Relaxed point defects in Zn4CuLiAl2O8 (Pm)

Each is one defect in a periodic cell, named by the atoms that it adds and removes. Nearby atoms may have rearranged, and its site needn't be the most stable one. Unless it was free, the lattice is the bulk crystal's, which may come from another functional.

O in place of one Al atom (Al7Cu4Li4O33Zn16, charge -5), loosely relaxed in r2SCAN:
64
Lattice="5.4184 -6.4457 5.0949 5.4184 6.4457 5.0949 -5.4248 -6.4457 5.1394" pbc="T T T"
O 1.707 1.907 1.908
O 1.616 -1.707 1.995
Li 0.901 0.126 2.506
Al 0.92 -3.215 2.599
O 3.635 -1.458 4.15
O 3.702 1.676 4.236
O -1.663 -5.208 4.281
O 3.757 -4.873 4.399
O 0.984 -3.092 4.359
O 0.872 -0.013 4.491
Zn 4.796 0.126 4.679
Al 4.513 -6.31 5.028
Zn 1.928 -4.641 5.032
Zn 1.93 1.572 4.981
Zn -3.5 -4.782 5.12
Cu -1.05 -3.535 5.093
Zn 1.955 -1.537 5.069
O 1.005 -6.27 5.228
Cu 4.447 -2.848 5.151
Cu 4.75 3.111 5.266
O 4.35 0.088 6.551
O -1.061 -6.375 6.71
O 4.453 -6.402 6.795
O 1.863 -8.332 6.943
O 1.876 -4.451 7.016
O 4.712 -3.313 6.995
O -0.658 -3.089 7
O 1.719 1.696 6.971
O 1.835 -1.605 7.057
Li 0.923 -6.325 7.238
O 4.632 3.254 7.221
Li 6.215 -0.018 7.254
O 7.109 1.722 7.317
Zn -1.805 -8.034 7.353
Zn 3.623 1.573 7.438
Zn -1.787 -4.732 7.454
Zn 3.772 -1.532 7.545
Zn 3.627 -7.981 7.626
Al 1.001 -3.081 7.616
Li 0.937 0.057 7.642
Zn 3.629 -4.808 7.69
Al 6.298 -2.904 7.69
O 5.451 -1.204 8.539
O 1.073 -6.54 9.102
O 1.175 -9.704 9.29
O 0.895 -3.048 9.318
O 6.67 -3.26 9.361
O 9.106 -1.27 9.48
O 3.828 -7.903 9.577
O 3.904 -5.056 9.564
O 0.759 0.144 9.627
Cu 3.795 -3.262 9.888
O 3.389 -1.459 9.899
Zn 1.842 -7.973 10.005
Al 4.705 -0.214 9.978
Zn 7.232 -1.567 10.073
Al 4.639 -6.468 10.191
Zn 1.511 -1.546 10.273
O 1.907 -8.176 11.949
O 4.556 -6.408 11.952
O 4.694 -3.225 12.182
Zn 3.593 -4.787 12.607
Al 6.381 -3.255 12.643
Zn 3.685 -8.016 12.701

Li in place of one O atom (Al8Cu4Li5O31Zn16, charge +1), loosely relaxed in r2SCAN:
64
Lattice="5.4184 -6.4457 5.0949 5.4184 6.4457 5.0949 -5.4248 -6.4457 5.1394" pbc="T T T"
O 1.804 -1.654 2.021
O 1.809 1.679 2.033
Li 0.618 0.057 2.291
Li 2.361 -0.168 3.294
O 1.027 -3.199 4.28
O 3.601 -1.207 4.404
O -1.753 -5.016 4.534
O 3.655 -5.011 4.47
O 0.905 0.04 4.503
Cu -1.236 -3.174 4.886
Cu 4.255 -3.089 4.898
Cu 4.349 2.703 4.934
Zn 1.769 -4.816 5.101
Al 4.592 0.097 5.122
Zn 2.039 1.721 5.084
Al -0.886 -6.397 5.2
Zn -3.644 -4.827 5.164
Zn 1.767 -1.672 5.211
O 4.325 -6.446 6.808
O 4.513 -0.006 6.879
O -1.009 -6.393 6.976
O 7.202 -1.773 7.035
O 7.212 1.789 7.04
O 4.729 3.228 6.983
O 1.742 -8.211 7.07
O 1.74 -4.669 7.086
O -0.715 -3.187 7.078
O 4.719 -3.23 7.056
O 1.829 1.729 7.069
O 1.801 -1.742 7.151
Zn -1.607 -8.193 7.529
Zn 3.632 -8.109 7.586
Zn 3.628 -4.786 7.589
Al 6.4 -3.246 7.629
Li 6.355 -0.001 7.648
Zn 3.71 1.628 7.646
Al 6.4 3.263 7.61
Li 0.928 -6.437 7.652
Al 0.942 -3.205 7.678
Zn 3.715 -1.63 7.66
Li 0.95 0.021 7.678
Zn -1.674 -4.682 7.863
O 1.013 -9.675 9.416
O 6.443 -3.235 9.395
O 0.936 -3.227 9.459
O 3.723 -7.789 9.569
O 3.719 -5.031 9.581
O 9.09 -1.496 9.563
O 0.812 -6.43 9.654
O 3.651 -1.357 9.665
O 0.75 0.013 9.714
O 6.184 0.013 9.684
Cu 4.208 -3.192 9.966
Al 9.891 -0.031 10.144
Zn 1.811 -8.059 10.201
Al 4.642 -6.407 10.197
Zn 1.837 -4.827 10.209
Zn 1.747 -1.6 10.227
Zn 7.202 -1.613 10.178
O 4.545 -6.452 11.962
O 4.744 -3.321 12.176
Zn 3.666 -8.049 12.723
Zn 3.667 -4.868 12.725
Al 6.414 -3.266 12.739

Li in place of one O atom (Al8Cu4Li5O31Zn16, charge +3), loosely relaxed in r2SCAN:
64
Lattice="5.4184 -6.4457 5.0949 5.4184 6.4457 5.0949 -5.4248 -6.4457 5.1394" pbc="T T T"
O 1.631 1.805 1.814
O 1.728 -1.708 1.99
Li 0.885 0.044 2.483
Al 0.979 -3.21 2.555
O 1.046 -3.14 4.315
O 3.638 -4.939 4.435
O 0.837 0.063 4.499
O -1.81 -5.097 4.595
O 3.752 -1.188 4.581
Cu -1.124 -3.294 4.753
Zn -3.787 -4.904 4.968
Zn 1.757 -4.763 5.104
Cu 4.65 -3.329 5.139
Zn 1.861 -1.539 5.136
Al -0.902 -6.512 5.217
Cu 4.498 3.664 5.226
Al 5.144 -0.943 5.727
O 4.454 -6.383 6.763
O 6.87 -1.635 6.773
Zn -1.892 -4.602 6.921
O -0.988 -6.349 7.017
O 1.803 -8.161 7.059
O 1.673 -4.651 7.07
O 4.561 -3.124 7.12
O 1.705 -1.724 7.1
O 4.524 -0.111 7.121
O 1.761 1.788 7.053
O 7.181 1.761 7.067
O 4.707 3.131 7.079
O -0.837 -3.102 7.227
Zn 3.73 -8.046 7.462
Li 1.033 -6.431 7.538
Zn 3.566 -4.813 7.539
Al 6.289 -3.171 7.534
Li 0.832 -0.031 7.583
Zn 3.645 1.543 7.582
Zn -1.846 -8.04 7.743
Al 0.871 -3.183 7.667
Li 6.341 0.152 7.834
Zn 3.467 -1.619 7.891
Li -0.866 -6.008 8.921
O 6.598 -3.14 9.255
O 1.021 -9.63 9.365
O 0.958 -3.261 9.442
O 8.999 -1.328 9.432
O 3.864 -7.879 9.452
O 3.619 -5.06 9.491
O 0.709 -0.051 9.544
O 0.779 -6.524 9.708
O 6.168 0.039 9.746
O 3.634 -1.505 9.818
Zn 2.059 -8.092 9.965
Al 4.571 -6.415 10.126
Al 9.896 0.06 10.091
Zn 1.744 -4.867 10.242
Zn 7.189 -1.555 10.185
Zn 6.834 -4.706 10.257
Zn 1.692 -1.616 10.26
Cu 4.298 -3.469 10.361
O 4.414 -6.403 11.882
O 4.679 -3.111 12.265
Zn 3.511 -7.954 12.619
Zn 3.649 -4.783 12.695
Al 6.382 -3.163 12.702

Li in place of one Al atom (Al7Cu4Li5O32Zn16, charge -2), relaxed in r2SCAN:
64
Lattice="5.4184 -6.4457 5.0949 5.4184 6.4457 5.0949 -5.4248 -6.4457 5.1394" pbc="T T T"
O 1.757 -1.759 1.935
O 1.811 1.577 1.962
Li 0.911 0.011 2.516
O 1.061 -3.225 4.277
O -1.76 -5.05 4.486
O 3.66 -5.032 4.466
O 3.662 -1.422 4.467
O 0.769 -0.038 4.513
O 3.691 1.385 4.486
Cu -1.22 -3.228 4.946
Cu 4.163 3.219 4.864
Zn 1.755 1.617 4.974
Al -0.88 -6.441 5.117
Al 4.542 -6.416 5.086
Zn 1.809 -4.833 5.088
Zn 1.811 -1.617 5.088
Al 4.543 -0.035 5.086
Zn -3.66 -4.827 5.201
Cu 4.995 -3.223 5.254
O -0.903 -6.461 6.877
O 4.473 -6.458 6.851
O 4.473 0.009 6.851
O 1.766 -8.17 7.008
O 1.766 1.722 7.008
O 7.175 1.757 7.029
O 1.729 -4.717 7.059
O -0.726 -3.224 7.116
O 4.502 -3.224 7.06
O 1.73 -1.731 7.06
O 7.23 -1.579 7.057
O 4.682 3.221 7.114
Zn -1.769 -8.059 7.645
Zn 3.634 -8.071 7.594
Li 0.913 -6.461 7.624
Zn -1.794 -4.816 7.613
Zn 3.657 -4.827 7.616
Al 0.957 -3.224 7.625
Li 6.347 -3.224 7.649
Zn 3.657 -1.621 7.617
Li 0.912 0.013 7.625
Li 6.329 -0.013 7.611
Zn 3.634 1.622 7.593
Al 6.371 3.222 7.616
O 1.14 -9.671 9.276
O 1.045 -3.225 9.386
O 3.66 -7.849 9.583
O 0.767 -6.458 9.615
O 3.626 -5.085 9.597
O 6.323 -3.225 9.561
O 3.628 -1.37 9.599
O 9.11 -1.392 9.583
O 0.767 0.007 9.615
O 6.187 0.033 9.608
Cu 4.304 -3.229 10.005
Zn 7.174 -1.62 10.069
Al 4.54 -6.457 10.213
Zn 1.751 -4.85 10.2
Zn 1.752 -1.6 10.2
Zn 1.76 -8.069 10.297
O 4.516 -6.434 11.973
O 4.66 -3.224 12.259
Al 6.384 -3.224 12.607
Zn 3.624 -8.078 12.709
Zn 3.65 -4.835 12.741

Cu in place of one O atom (Al8Cu5Li4O31Zn16, charge +1), loosely relaxed in r2SCAN:
64
Lattice="5.4184 -6.4457 5.0949 5.4184 6.4457 5.0949 -5.4248 -6.4457 5.1394" pbc="T T T"
O 1.765 -1.76 2.046
O 1.814 1.748 1.979
Al 0.933 -3.224 2.618
Li 0.958 -0.019 2.577
O -1.856 -5.083 4.435
Cu -1.893 -3.222 4.412
O 0.963 -3.225 4.427
O 3.696 -5.054 4.486
O 3.694 -1.394 4.487
O 3.635 1.402 4.481
O 0.765 -0.059 4.564
Cu 4.272 3.223 4.773
Cu 4.214 -3.223 4.939
Al 4.546 0.024 5.086
Zn 1.725 1.591 5.059
Al -0.891 -6.391 5.151
Zn -3.764 -4.893 5.176
Zn 1.85 -4.86 5.152
Zn 1.847 -1.59 5.152
Cu -0.362 -3.232 6.007
O -0.949 -6.352 6.916
O 4.537 -6.438 6.85
O 4.537 -0.009 6.852
O 1.729 -8.187 7.036
O 1.73 1.738 7.036
O 1.87 -4.715 7.145
O 4.734 -3.225 7.088
O 7.233 -1.752 7.073
O 1.869 -1.732 7.145
O 7.183 1.757 7.14
O 4.679 3.222 7.129
Zn 3.629 -8.027 7.482
Zn 3.629 1.579 7.484
Zn -1.74 -8.03 7.633
Zn -1.663 -4.622 7.621
Al 6.413 -3.225 7.629
Li 0.923 -6.432 7.661
Zn 3.773 -4.835 7.681
Zn 3.773 -1.614 7.679
Li 0.923 -0.016 7.66
Li 6.377 0.017 7.672
Al 1.177 -3.223 7.78
O 1.077 -9.671 9.388
O 6.432 -3.225 9.387
O 3.558 -7.807 9.527
O 1.044 -3.224 9.509
O 0.775 -6.391 9.648
O 9.054 -1.404 9.575
O 0.776 -0.058 9.647
O 3.688 -5.062 9.669
O 3.687 -1.383 9.667
O 6.185 0.055 9.66
Cu 4.198 -3.222 10.051
Al 4.526 -6.503 10.245
Zn 7.144 -1.595 10.154
Al 9.966 -0.025 10.18
Zn 1.652 -8.002 10.271
Zn 1.804 -4.846 10.312
Zn 1.805 -1.603 10.314
O 4.469 -6.545 12.01
O 4.659 -3.225 12.24
Zn 3.757 -8.275 12.713
Zn 3.678 -4.865 12.726
Al 6.356 -3.225 12.711

Cu in place of one O atom (Al8Cu5Li4O31Zn16, charge -1), loosely relaxed in r2SCAN:
64
Lattice="5.4184 -6.4457 5.0949 5.4184 6.4457 5.0949 -5.4248 -6.4457 5.1394" pbc="T T T"
O 1.763 -1.697 1.853
O 1.699 1.707 1.947
Li 0.895 -0.044 2.559
O 1.499 -3.215 4.07
O -1.882 -5.123 4.388
O 3.636 -5.065 4.508
Cu -0.721 -3.226 4.478
O 3.654 -1.39 4.505
O 0.756 -0.025 4.557
O 3.607 1.406 4.691
Cu 4.333 -3.234 5.043
Al -0.915 -6.382 5.13
Al 4.523 -6.432 5.148
Zn -3.664 -4.856 5.103
Zn 1.729 -4.804 5.143
Zn 1.754 -1.634 5.142
Al 4.532 -0.017 5.145
Zn 1.699 1.597 5.139
Cu -0.925 -3.233 6.646
O -0.994 -6.446 6.903
O 4.546 -6.426 6.902
O 4.543 -0.021 6.899
O 7.121 -1.705 7.04
O 7.181 1.7 6.951
O 1.694 -8.203 7.103
O 1.868 -4.742 7.133
O 4.713 -3.219 7.133
O 1.862 -1.707 7.129
O 1.696 1.756 7.098
O 4.707 3.223 7.307
Zn 3.618 -8.042 7.516
Zn 3.619 1.595 7.519
Al 6.464 3.225 7.484
Al 6.402 -3.22 7.628
Al 0.908 -9.671 7.696
Zn -1.808 -8.082 7.683
Li 0.874 -6.438 7.655
Zn 3.749 -4.833 7.685
Al 1.123 -3.226 7.656
Zn 3.743 -1.608 7.69
Li 0.872 -0.009 7.653
Li 6.313 0.042 7.652
Zn -1.916 -4.991 7.825
Cu -0.954 -3.225 9.098
O 1.151 -3.226 9.429
O 6.472 -3.224 9.386
O 1.003 -9.668 9.451
O 3.558 -7.788 9.49
O 0.729 -6.447 9.618
O 3.717 -5.04 9.65
O 0.718 -0.001 9.613
O 6.167 0.022 9.648
O 3.713 -1.413 9.655
O 9.017 -1.41 9.796
Cu 4.358 -3.225 10.142
Zn 1.808 -1.535 10.147
Zn 1.765 -8.04 10.196
Al 4.51 -6.51 10.224
Zn 1.816 -4.911 10.15
Zn 7.111 -1.596 10.236
O 4.425 -6.449 11.997
O 4.644 -3.227 12.28
Zn 3.609 -4.815 12.782
Zn 3.51 -7.91 12.921

Cu in place of one O atom (Al8Cu5Li4O31Zn16, charge -3), loosely relaxed in r2SCAN:
64
Lattice="5.4184 -6.4457 5.0949 5.4184 6.4457 5.0949 -5.4248 -6.4457 5.1394" pbc="T T T"
O 1.751 1.684 1.845
O 1.712 -1.714 1.895
Li 0.849 0.008 2.478
O -0.843 -3.215 2.815
O 1.411 -3.247 4.128
O -1.857 -5.199 4.293
O 3.718 -4.899 4.446
O 3.651 -1.45 4.411
O 0.656 -0.004 4.459
Cu 4.109 2.092 4.707
Cu -0.825 -3.249 4.84
Zn -3.599 -4.86 5.016
Zn 1.797 -4.911 4.969
Zn 1.737 -1.572 4.966
Al 4.502 -6.309 5.08
Zn 1.948 1.391 5.104
Cu 4.511 -3.103 5.219
Al 4.449 -0.109 5.202
Cu 4.838 3.977 5.429
O -0.966 -6.44 6.773
O 4.42 -6.394 6.847
O -0.677 -3.169 6.763
O 1.721 -4.798 6.919
O 1.73 -1.719 6.909
O 1.674 -8.21 7.044
O 4.56 -0.266 6.953
O 7.119 1.686 6.997
O 7.194 -1.843 7.09
O 1.583 1.7 7.101
O 4.684 -3.335 7.221
Zn 3.63 1.574 7.302
Al 0.968 -3.259 7.431
Al 6.316 3.206 7.523
Zn -1.822 -8.005 7.581
Zn 3.567 -8.022 7.622
Li 0.799 -6.443 7.623
Zn -1.728 -4.792 7.632
Al 6.404 -3.333 7.642
Li 6.346 -0.089 7.615
Li 0.846 -0.032 7.617
Zn 3.548 -1.756 7.693
Zn 3.517 -4.844 7.752
O 1.65 -3.219 9.026
O 1.028 -9.659 9.403
O 6.526 -3.373 9.403
O 3.486 -7.73 9.577
O 0.669 -6.482 9.644
O 3.681 -1.495 9.64
O 8.946 -1.199 9.556
O 6.179 -0.057 9.557
O 0.721 -0.011 9.613
O 3.581 -5.016 9.698
Zn 1.754 -1.642 10.137
Al 4.503 -0.021 10.105
Al 4.445 -6.436 10.238
Zn 1.527 -4.757 10.165
Cu 4.537 -3.26 10.192
Zn 7.132 -1.68 10.167
Zn 1.714 -8.047 10.269
O 4.423 -6.487 12.004
O 4.604 -3.201 12.289
Zn 3.582 -4.835 12.703
Al 6.304 -3.239 12.744
Zn 3.701 -8.2 12.787

Cu in place of one O atom (Al8Cu5Li4O31Zn16, charge -2, atomic moments summing to 0.6 μB), loosely relaxed in r2SCAN:
64
Lattice="5.4184 -6.4457 5.0949 5.4184 6.4457 5.0949 -5.4248 -6.4457 5.1394" pbc="T T T"
O 1.715 -1.736 1.921
O 1.733 1.7 1.87
Li 0.848 0 2.469
O -0.87 -3.229 2.801
O 1.302 -3.247 4.197
O -1.836 -5.174 4.383
O 3.696 -4.907 4.433
O 3.66 -1.482 4.417
O 0.676 0.008 4.442
Cu 4.154 2.115 4.734
Cu -0.844 -3.245 4.916
Zn -3.613 -4.861 5.044
Zn 1.789 -4.921 4.974
Zn 1.75 -1.56 4.963
Zn 1.945 1.433 5.019
Al 4.508 -6.312 5.05
Al 4.48 -0.126 5.144
Cu 4.561 -3.161 5.194
Cu 4.82 4.001 5.498
O -0.961 -6.469 6.812
O 4.424 -6.402 6.821
O 1.722 -4.786 6.927
O -0.732 -3.226 6.921
O 1.722 -1.725 6.912
O 4.507 -0.189 6.908
O 1.695 -8.204 7.03
O 1.664 1.699 7.028
O 7.12 1.696 7.022
O 7.172 -1.816 7.059
O 4.662 -3.292 7.207
Al 0.967 -3.255 7.439
Zn 3.629 1.554 7.437
Zn -1.811 -8.06 7.586
Zn 3.574 -8.016 7.635
Li 0.828 -6.458 7.61
Al 6.38 -3.297 7.628
Li 6.319 -0.069 7.606
Li 0.865 -0.021 7.595
Al 6.296 3.2 7.562
Zn -1.79 -4.871 7.664
Zn 3.536 -4.844 7.7
Zn 3.543 -1.713 7.673
O 1.489 -3.218 9.089
O 1.055 -9.679 9.361
O 6.517 -3.334 9.386
O 8.982 -1.222 9.512
O 3.537 -7.764 9.604
O 0.7 -6.49 9.624
O 3.573 -5.019 9.65
O 3.655 -1.487 9.623
O 6.168 -0.065 9.559
O 0.733 0 9.596
Al 4.505 -0.041 10.143
Zn 1.734 -8.069 10.23
Al 4.464 -6.419 10.215
Zn 1.585 -4.786 10.185
Cu 4.526 -3.262 10.175
Zn 7.171 -1.661 10.157
Zn 1.746 -1.634 10.159
O 4.45 -6.457 11.979
O 4.641 -3.228 12.258
Zn 3.672 -8.129 12.725
Zn 3.59 -4.83 12.694
Al 6.346 -3.254 12.7

Cu in place of one Zn atom (Al8Cu5Li4O32Zn15, charge -1), relaxed in r2SCAN:
64
Lattice="5.4184 -6.4457 5.0949 5.4184 6.4457 5.0949 -5.4248 -6.4457 5.1394" pbc="T T T"
O 1.764 -1.749 1.943
O 1.65 1.692 1.938
Li 0.928 -0.014 2.53
O 1.072 -3.222 4.277
O -1.784 -5.093 4.353
O 3.669 -5.066 4.478
O 3.69 -1.408 4.46
O 0.763 -0.038 4.533
O 3.646 1.382 4.563
Cu 4.102 3.201 4.739
Cu 4.259 -3.236 4.933
Zn 1.75 1.594 5.032
Al 4.557 -6.452 5.107
Al -0.877 -6.419 5.113
Zn -3.616 -4.846 5.131
Zn 1.779 -4.837 5.093
Zn 1.81 -1.616 5.091
Al 4.562 -0.005 5.072
Cu -1.059 -3.538 5.254
O 4.547 -0.014 6.839
O 4.48 -6.465 6.867
O -0.911 -6.436 6.856
O -0.581 -2.993 7.044
O 7.165 -1.749 7.032
O 1.729 1.748 7.024
O 7.18 1.751 7.036
O 1.759 -8.193 7.065
O 1.802 -4.673 7.065
O 4.688 -3.217 7.087
O 1.859 -1.701 7.07
O 4.687 3.233 7.115
Cu -1.794 -4.554 7.512
Zn 3.649 1.62 7.476
Zn 3.655 -8.086 7.645
Zn -1.757 -7.998 7.602
Li 0.868 -6.4 7.627
Zn 3.695 -4.826 7.612
Al 1.042 -3.173 7.635
Al 6.381 -3.243 7.603
Zn 3.729 -1.599 7.632
Li 0.913 0.007 7.629
Li 6.344 0.007 7.608
Al 6.369 3.227 7.614
O 1.052 -9.69 9.387
O 1.057 -3.212 9.392
O 6.406 -3.215 9.371
O 3.664 -7.915 9.618
O 0.797 -6.451 9.627
O 3.66 -5.091 9.594
O 3.683 -1.407 9.614
O 9.073 -1.391 9.589
O 0.777 -0.01 9.635
O 6.206 0.006 9.605
Cu 4.214 -3.257 10.039
Zn 1.783 -8.071 10.186
Al 4.525 -6.502 10.219
Zn 1.766 -4.833 10.199
Zn 1.787 -1.604 10.21
Zn 7.162 -1.617 10.193
O 4.463 -6.426 11.982
O 4.672 -3.203 12.226
Zn 3.619 -8.05 12.737
Zn 3.652 -4.8 12.723
Al 6.365 -3.225 12.721

Cu in place of one Al atom (Al7Cu5Li4O32Zn16, charge -2), loosely relaxed in r2SCAN:
64
Lattice="5.4184 -6.4457 5.0949 5.4184 6.4457 5.0949 -5.4248 -6.4457 5.1394" pbc="T T T"
O 1.746 -1.773 1.943
O 1.834 1.361 1.958
Li 0.858 -0.091 2.552
O 1.045 -3.225 4.295
O -1.775 -5.047 4.488
O 3.657 -5.027 4.473
O 3.655 -1.42 4.471
O 0.754 -0.056 4.527
O 3.682 1.389 4.496
Cu 4.165 3.222 4.884
Cu -1.237 -3.226 4.978
Zn 1.739 1.605 4.96
Al -0.892 -6.435 5.128
Al 4.531 -6.414 5.094
Zn 1.814 -4.824 5.107
Zn 1.814 -1.625 5.107
Al 4.53 -0.035 5.093
Zn -3.667 -4.835 5.18
Cu 5.069 -3.228 5.296
O -0.9 -6.464 6.886
O 4.456 -6.469 6.858
O 4.456 0.02 6.857
O 1.748 -8.17 6.992
O 1.747 1.721 6.99
O 7.164 1.77 7.038
O 1.729 -4.72 7.076
O -0.715 -3.224 7.116
O 4.469 -3.225 7.052
O 1.729 -1.728 7.077
O 7.251 -1.37 7.055
O 4.665 3.221 7.132
Cu 6.789 -3.228 7.348
Zn 3.604 -8.076 7.595
Li 0.908 -6.46 7.625
Zn -1.768 -4.822 7.634
Zn 3.664 -4.833 7.632
Al 0.967 -3.224 7.638
Zn 3.664 -1.617 7.632
Li 0.907 0.011 7.624
Li 6.277 0.085 7.647
Zn 3.604 1.627 7.591
Al 6.355 3.221 7.633
Zn -1.78 -8.059 7.652
O 1.136 -9.672 9.238
O 1.038 -3.225 9.399
O 6.341 -3.225 9.513
O 3.643 -7.849 9.586
O 0.752 -6.454 9.614
O 3.615 -5.087 9.61
O 3.618 -1.365 9.611
O 9.1 -1.391 9.591
O 0.752 0.002 9.614
O 6.174 0.052 9.622
Cu 4.331 -3.227 9.969
Zn 7.158 -1.61 10.056
Al 4.526 -6.46 10.224
Zn 1.741 -4.854 10.212
Zn 1.743 -1.596 10.211
Zn 1.749 -8.063 10.278
O 4.517 -6.429 11.982
O 4.638 -3.224 12.237
Al 6.361 -3.224 12.577
Zn 3.65 -8.073 12.729
Zn 3.638 -4.834 12.748

Cu in place of one Al atom (Al7Cu5Li4O32Zn16, charge -1, atomic moments summing to 1 μB), loosely relaxed in r2SCAN:
64
Lattice="5.4184 -6.4457 5.0949 5.4184 6.4457 5.0949 -5.4248 -6.4457 5.1394" pbc="T T T"
O 1.757 -1.767 1.939
O 1.815 1.45 1.942
Li 0.876 -0.062 2.54
O 1.036 -3.225 4.285
O -1.756 -5.056 4.482
O 3.682 -5.001 4.485
O 3.682 -1.449 4.486
O 0.774 -0.034 4.525
O 3.678 1.385 4.486
Cu 4.176 3.221 4.887
Cu -1.191 -3.226 4.966
Zn 1.76 1.605 5.004
Al -0.876 -6.447 5.121
Al 4.534 -6.415 5.087
Zn 1.814 -4.825 5.089
Zn 1.814 -1.625 5.089
Al 4.534 -0.035 5.087
Zn -3.635 -4.879 5.15
Cu 5.046 -3.226 5.352
O -0.914 -6.475 6.879
O 4.461 -6.464 6.852
O 4.462 0.015 6.852
O 1.751 -8.187 7.014
O 7.233 -1.453 7.037
O 1.751 1.739 7.013
O 7.176 1.763 7.033
O 1.696 -4.724 7.059
O -0.758 -3.224 7.13
O 4.388 -3.225 7.081
O 1.696 -1.724 7.06
O 4.676 3.221 7.109
Cu 6.552 -3.224 7.451
Zn 3.627 -8.08 7.589
Li 0.896 -6.46 7.614
Zn 3.605 -4.871 7.621
Zn -1.768 -4.846 7.628
Al 0.939 -3.224 7.628
Zn 3.606 -1.579 7.621
Li 0.896 0.012 7.614
Li 6.295 0.059 7.635
Zn 3.627 1.63 7.588
Al 6.364 3.221 7.62
Zn -1.777 -8.068 7.661
O 1.12 -9.671 9.313
O 1.057 -3.225 9.389
O 6.373 -3.225 9.437
O 3.663 -7.842 9.578
O 0.758 -6.445 9.607
O 3.646 -5.054 9.613
O 3.648 -1.399 9.613
O 9.096 -1.39 9.582
O 0.758 -0.006 9.607
O 6.193 0.029 9.62
Cu 4.4 -3.227 9.983
Zn 7.179 -1.609 10.099
Zn 1.783 -8.017 10.245
Al 4.542 -6.45 10.217
Zn 1.747 -4.85 10.208
Zn 1.749 -1.6 10.208
O 4.504 -6.42 11.975
O 4.659 -3.224 12.224
Al 6.364 -3.225 12.645
Zn 3.65 -8.049 12.723
Zn 3.642 -4.826 12.755

Zn in place of one O atom (Al8Cu4Li4O31Zn17, charge +2), relaxed in r2SCAN:
64
Lattice="5.4184 -6.4457 5.0949 5.4184 6.4457 5.0949 -5.4248 -6.4457 5.1394" pbc="T T T"
O 1.775 1.695 1.796
O 1.752 -1.755 1.946
Li 0.909 -0.012 2.501
Al 0.981 -3.233 2.573
Zn 3.546 2.251 4.145
O 0.993 -3.254 4.329
O 3.6 -1.341 4.438
O -1.731 -5.157 4.502
O 3.701 -4.972 4.522
O 0.695 -0.064 4.505
Cu -1.274 -3.304 4.728
Zn -3.742 -4.841 4.945
Al 4.554 -6.407 5.097
Zn 1.791 -4.87 5.07
Zn 1.742 -1.64 5.099
Al 4.483 0.055 5.064
Cu 4.363 -3.004 5.234
Zn 1.384 1.529 5.27
Cu 5.002 3.603 5.341
O -0.862 -6.543 6.746
Zn -1.728 -4.846 6.822
O 4.438 -0.011 6.831
O 4.492 -6.448 6.86
O 1.758 -8.19 7.043
O 1.709 -4.707 7.043
O 7.18 -1.749 7.01
O 1.702 -1.772 7.063
O 7.186 1.74 7.069
O 1.701 1.753 7.149
O 4.743 -3.29 7.227
O 4.666 3.235 7.22
O -0.847 -3.294 7.53
Zn 3.629 -1.676 7.548
Zn -1.794 -8.015 7.632
Zn 3.617 -8.004 7.624
Li 0.892 -6.435 7.617
Zn 3.605 -4.853 7.574
Al 6.469 -3.271 7.556
Li 6.336 -0.018 7.565
Zn 3.622 1.591 7.555
Al 0.922 -9.615 7.661
Al 0.937 -3.248 7.679
Li 0.865 -0.064 7.66
O 7.025 -3.342 9.255
O 0.961 -9.625 9.411
O 1.187 -3.208 9.425
O 3.615 -5.106 9.538
O 3.743 -1.573 9.534
O 6.278 -0.064 9.524
O 3.607 -7.924 9.631
O 0.718 -6.411 9.613
O 9.152 -1.413 9.599
O 0.778 -0.041 9.609
Al 4.628 -0.166 10.075
Zn 1.686 -8.01 10.205
Al 4.46 -6.504 10.209
Zn 1.763 -4.88 10.249
Zn 7.275 -1.603 10.184
Zn 1.896 -1.541 10.211
Cu 4.296 -3.478 10.346
O 4.457 -6.432 11.971
O 4.659 -3.181 12.234
Zn 3.61 -8 12.753
Zn 3.65 -4.823 12.794

Zn in place of one O atom (Al8Cu4Li4O31Zn17, charge -2), loosely relaxed in r2SCAN:
64
Lattice="5.4184 -6.4457 5.0949 5.4184 6.4457 5.0949 -5.4248 -6.4457 5.1394" pbc="T T T"
O 1.763 -1.698 1.84
O 1.437 1.597 1.993
Li 0.836 -0.13 2.575
O 1.494 -3.184 4.048
O -2 -5.342 4.248
Cu -0.852 -3.371 4.353
O 3.577 -5.105 4.523
O 3.707 -1.423 4.503
O 0.787 -0.098 4.589
O 3.622 1.381 4.566
Al 4.49 -6.478 5.127
Cu 4.326 -3.319 5.073
Al 4.573 -0.01 5.065
Zn 1.721 1.572 5.061
Al -0.91 -6.367 5.164
Zn -3.646 -4.848 5.157
Zn 1.647 -4.719 5.215
Zn 1.824 -1.685 5.211
Zn -0.725 -3.36 6.56
O 4.625 0.036 6.818
O -0.98 -6.46 6.937
O 4.497 -6.499 6.886
O 7.193 1.705 6.932
O 1.677 1.758 7.022
O 1.672 -8.209 7.087
O 4.7 -3.157 7.13
O 7.089 -1.689 7.05
O 1.966 -4.713 7.204
O 2.04 -1.569 7.2
O 4.703 3.202 7.289
Zn 3.588 1.563 7.444
Zn 3.576 -8.083 7.524
Al 6.465 3.225 7.468
Li 0.892 -6.401 7.645
Zn -2.066 -4.909 7.634
Al 6.387 -3.225 7.622
Li 6.347 0.075 7.644
Zn -1.806 -8.093 7.681
Zn 3.85 -4.842 7.664
Al 1.294 -3.109 7.673
Li 0.892 -0.002 7.668
Zn 3.888 -1.493 7.756
Cu -0.887 -3.288 9.015
O 1.002 -9.686 9.427
O 6.472 -3.226 9.38
O 3.603 -7.854 9.517
O 1.229 -3.197 9.455
O 0.794 -6.459 9.589
O 3.771 -5.112 9.638
O 0.69 0.004 9.612
O 3.804 -1.47 9.732
O 9.009 -1.461 9.744
O 6.176 0.05 9.668
Zn 1.859 -4.905 10.123
Cu 4.279 -3.303 10.104
Zn 1.852 -1.477 10.134
Zn 1.783 -8.08 10.208
Zn 7.108 -1.589 10.21
Al 4.543 -6.566 10.25
O 4.413 -6.501 12.012
O 4.621 -3.267 12.296
Zn 3.598 -4.86 12.802
Al 6.311 -3.242 12.767
Zn 3.53 -8.051 12.864
